Computed properties of Cs2Pb2I3Cl2Br (Amm2)

Cs2Pb2I3Cl2Br was modelled from Cs2Pb2Cl5Br (Amm2; itself a constructed crystal) by replacing 60% of the Cl by I in an ordered pattern.

We optimised the atoms and lattice with plane-wave r2SCAN in our DFT code, keeping the symmetry. We then ran the hybrid HSE06 (our DFT code) on the result. For comparison we relaxed it with PBEsol (our DFT code).

Computing times, on virtual CPUs of a shared AMD EPYC server
Method | k-points | One run
r2SCAN (our DFT code) | 5×3×3 | 82 s on 1 CPU
PBEsol (our DFT code) | 5×3×3 | 43 s on 1 CPU
r2SCAN+SOC (our DFT code) | 5×3×3 | 91 s on 2 CPUs
B3LYP (VASP) | 3×2×2 | not given
HSE06 (our DFT code) | 3×2×2 | 86 s on 1 CPU
One run is the wall time to compute the 10-atom cell from scratch, at fixed geometry with those k-points, plus any analysis of its bands, orbitals and charges, which differs between methods.

A machine-learned potential finds that this structure, once disturbed, distorts and gains at least 8 meV per atom. Spin-orbit coupling is left out of the properties listed below, though the crystal holds I and Pb. The formation energy's elemental references include the Br2 molecule and the I2 molecule.

The crystal is orthorhombic (Amm2). Its primitive cell in POSCAR format:
Cs2Pb2I3Cl2Br
1.0
6.4048 0 0
0 6.0533 5.526
0 -6.0533 5.526
I Cl Br Cs Pb
3 2 1 2 2
Direct
0.5 0.6743 0.6743
0 0.9819 0.4671
0 0.4671 0.9819
0.5 0.1658 0.7986
0.5 0.7986 0.1658
0.5 0.2949 0.2949
0 0.9656 0.9656
0 0.4719 0.4719
0.5 0.989 0.4693
0.5 0.4693 0.989

Property | Method and value
Band gap (eV) | r2SCAN gives 2.01, HSE06 gives 2.24, PBEsol gives 1.51
Formation energy (eV/atom) | r2SCAN gives −1.521, PBEsol gives −1.347
Volume per atom (Å³) | r2SCAN gives 42.85, PBEsol gives 40.98
Harmonic-mean electron mass (m_e) | r2SCAN gives 0.207, PBEsol gives 0.179
Harmonic-mean hole mass (m_e) | r2SCAN gives 0.23, PBEsol gives 0.19

In r2SCAN the gap is direct; the valence edge is mainly I p and Pb s; the conduction edge is mainly Pb p.

At 0 K, r2SCAN finds a vibration that is very soft or unstable.